Relaxed point defects in RbScAl4CTeSe5 (Cm)

Each is one defect in a periodic cell, named by the atoms that it adds and removes. Nearby atoms may have rearranged, and its site needn't be the most stable one. Unless it was free, the lattice is the bulk crystal's, which may come from another functional.

B in place of one C atom (Al16BC3Rb4Sc4Se20Te4, charge +1), loosely relaxed in r2SCAN+rVV10:
52
Lattice="-4.2736 7.6274 6.1572 -4.2736 -7.6274 6.1572 8.8568 0 6.1547" pbc="T T T"
Te -2.241 0.116 3.393
Sc 0.302 -0.002 4.566
Al -1.942 -3.89 4.92
Al -2.02 3.724 4.886
Al 4.668 -0.073 5.129
Se -4.086 -3.826 6.019
Se -0.753 -2.02 5.961
Se 2.458 -0.217 6.042
Se -4.12 3.307 6.008
Se -0.558 2.073 6.107
Rb 2.298 -3.853 6.273
Al -1.237 6.214 7.955
Al -0.843 1.354 8.32
Al -0.821 -6.21 8.429
Al -4.417 -3.842 8.415
Al -0.714 -1.731 8.372
Al 2.146 -0.035 8.415
Al 5.753 2.252 8.404
Al -4.447 3.788 8.361
Al 5.885 -2.167 8.518
Se -3.47 5.97 8.66
Se 3.311 2.035 8.937
Se 3.504 -1.97 9.05
Se -3.056 -1.862 8.971
Te -6.183 0.127 8.989
Se -3.117 -5.769 9.084
C 0.25 -0.094 9.058
C -6.305 3.795 9.082
B 0.318 7.286 9.153
Te 0.144 -3.979 9.354
Se -2.791 2.181 9.371
Te 0.098 4.832 9.561
Sc -3.895 0.054 10.614
Sc 2.614 -3.849 10.691
Sc 2.6 3.876 10.72
Al 0.314 -0.038 11.059
Se -5.271 -1.89 11.857
Se 1.157 2.063 12.013
Se 1.456 -1.913 12.122
Se 1.438 -5.71 12.208
Se -1.802 -0.212 12.161
Rb 4.467 -0.206 12.21
Se -5.135 1.82 12.169
Rb -1.893 -3.739 12.314
Se 1.863 5.89 12.352
Al 1.661 -2.195 14.533
Al 1.504 2.293 14.454
Al -1.973 -0.108 14.554
C 2.556 -3.831 15.21
Se -0.759 1.905 15.201
Se -0.556 -1.914 15.353
Rb 0.401 0.23 18.174

B in place of one C atom (Al16BC3Rb4Sc4Se20Te4, atomic moments summing to 0.5 μB), loosely relaxed in r2SCAN+rVV10:
52
Lattice="-4.2736 7.6274 6.1572 -4.2736 -7.6274 6.1572 8.8568 0 6.1547" pbc="T T T"
Te -2.243 -0.001 3.371
Sc 0.32 -0.014 4.551
Al -1.946 -3.809 4.912
Al -1.946 3.771 4.912
Al 4.674 -0.022 5.066
Se -4.086 -3.688 6.008
Se -0.719 -1.991 6.017
Se 2.477 -0.067 6.031
Se -0.678 1.979 6.029
Se -4.083 3.58 6.006
Rb -4.291 -0.03 6.193
Al -0.896 -6.078 8.304
Al -0.91 6.062 8.291
Al -4.422 -3.809 8.406
Al 5.843 -2.219 8.437
Al -0.708 -1.625 8.403
Al 2.166 -0.017 8.416
Al -0.698 1.611 8.412
Al 5.831 2.204 8.431
Al -4.42 3.78 8.402
Se -3.195 -5.814 8.942
Se -3.223 5.814 8.893
Se 3.463 -1.998 8.985
Se 3.443 1.979 8.958
C -6.295 -3.829 9.075
Se -3.028 -1.911 9.068
C 0.278 -0.012 9.075
Se -3.01 1.901 9.099
C -6.293 3.805 9.076
Te -6.33 -0.003 9.215
Te 0.105 -3.924 9.389
Te 0.099 3.928 9.398
Sc 2.617 -3.836 10.688
Sc -3.926 -0.014 10.679
Sc 2.622 3.809 10.688
Al 0.365 -0.015 11.071
Se -5.177 -1.918 12.082
Se 1.458 -1.922 12.132
Se -5.149 1.897 12.094
Se 1.428 1.913 12.127
Se 1.572 -5.758 12.223
Se -1.763 -0.041 12.159
Se 1.638 5.758 12.233
Rb -1.96 -3.746 12.334
Rb -1.969 3.726 12.339
Al 1.586 -2.247 14.538
Al 1.577 2.231 14.532
Al -1.982 -0.018 14.561
Se -0.691 -1.96 15.242
Se -0.706 1.939 15.227
B -3.952 -0.016 15.272
Rb 0.37 0.023 18.322

B in place of one C atom (Al32BC7Rb8Sc8Se40Te8, charge -1), relaxed in r2SCAN+rVV10:
104
Lattice="-8.5472 0 12.3143 -13.1304 -7.6274 0.0025 13.1304 -7.6274 -0.0025" pbc="T T T"
Al -3.025 -13.034 2.245
Al -0.15 -11.426 2.249
Al -3.026 -9.854 2.246
Al -9.634 -9.245 2.212
Al 3.542 -9.204 2.24
Al -6.663 -7.628 2.233
Al -9.641 -5.999 2.211
Al 3.536 -6.04 2.247
Al -3.023 -5.394 2.243
Al 6.431 -7.623 2.252
Al -0.152 -3.818 2.252
Al -3.034 -2.215 2.251
Se 1.136 -13.365 2.843
Se -5.346 -9.608 2.841
Se 7.74 -9.589 2.843
Se 1.174 -9.449 2.809
Se 1.171 -5.783 2.84
Se 7.749 -5.653 2.821
Se -5.345 -5.639 2.819
Se 1.143 -1.876 2.831
C -2.028 -11.439 2.919
B -8.6 -7.62 2.905
C 4.544 -7.622 2.914
C -2.031 -3.807 2.92
Te -8.741 -11.464 3.21
Te 4.384 -11.409 3.205
Te -15.298 -7.625 3.24
Te -2.164 -7.624 3.222
Sc -6.259 -11.424 4.523
Sc -12.78 -7.628 4.52
Sc 0.32 -7.629 4.527
Sc -6.263 -3.839 4.52
Al -1.934 -11.452 4.924
Al 4.64 -7.631 4.92
Al -1.936 -3.807 4.925
Al -8.499 -7.632 4.958
Se -7.302 -13.402 5.997
Se -4.086 -11.444 5.999
Se -13.884 -9.575 6.005
Se -0.737 -9.595 6
Se -7.362 -9.535 6.038
Se -10.667 -7.625 6.048
Se 2.484 -7.62 5.997
Se -13.926 -5.709 6.008
Se -7.326 -5.748 6.034
Se -0.788 -5.692 6.006
Se -4.09 -3.8 5.998
Se -7.355 -1.889 6.001
Rb -10.818 -11.417 6.126
Rb -4.292 -7.629 6.113
Rb -10.813 -3.848 6.131
Rb -4.263 -0.006 6.135
Al -7.298 -13.031 8.389
Al -4.414 -11.444 8.403
Al -7.306 -9.854 8.402
Al -13.874 -9.213 8.399
Al -0.736 -9.218 8.394
Al -10.991 -7.623 8.416
Al 2.154 -7.622 8.403
Al -13.879 -6.034 8.403
Al -0.743 -6.028 8.4
Al -7.3 -5.395 8.398
Al -4.416 -3.799 8.403
Al -7.306 -2.217 8.395
Se -3.105 -13.411 9.002
Se -9.663 -9.584 9.017
Se 3.464 -9.591 8.995
Se -3.099 -9.459 8.963
Se -3.103 -5.771 8.993
Se -9.658 -5.656 8.999
Se 3.469 -5.642 8.964
Se -3.102 -1.822 8.977
C -6.302 -11.438 9.067
C -12.872 -7.623 9.074
C 0.264 -7.622 9.071
C -6.304 -3.807 9.068
Te -13.023 -11.435 9.4
Te -19.573 -7.624 9.378
Te -6.449 -7.625 9.381
Te -13.023 -3.811 9.399
Sc -10.52 -11.439 10.689
Sc -17.095 -7.628 10.729
Sc -3.958 -7.628 10.687
Sc -10.521 -3.821 10.691
Al -6.212 -11.431 11.065
Al -12.764 -7.631 11.071
Al 0.362 -7.63 11.08
Al -6.213 -3.826 11.066
Se -5.096 -13.291 12.12
Se -14.891 -7.624 12.129
Se -5.058 -1.986 12.119
Se -11.574 -13.404 12.161
Se -8.363 -11.41 12.154
Se -5.025 -9.572 12.154
Se -11.615 -9.511 12.162
Se -1.79 -7.619 12.156
Se -11.572 -5.776 12.159
Se -5.074 -5.712 12.16
Se -8.365 -3.83 12.156
Se -11.627 -1.885 12.168
Rb -15.12 -11.42 12.312
Rb -21.641 -7.635 12.31
Rb -8.531 -7.628 12.289
Rb -15.119 -3.841 12.313
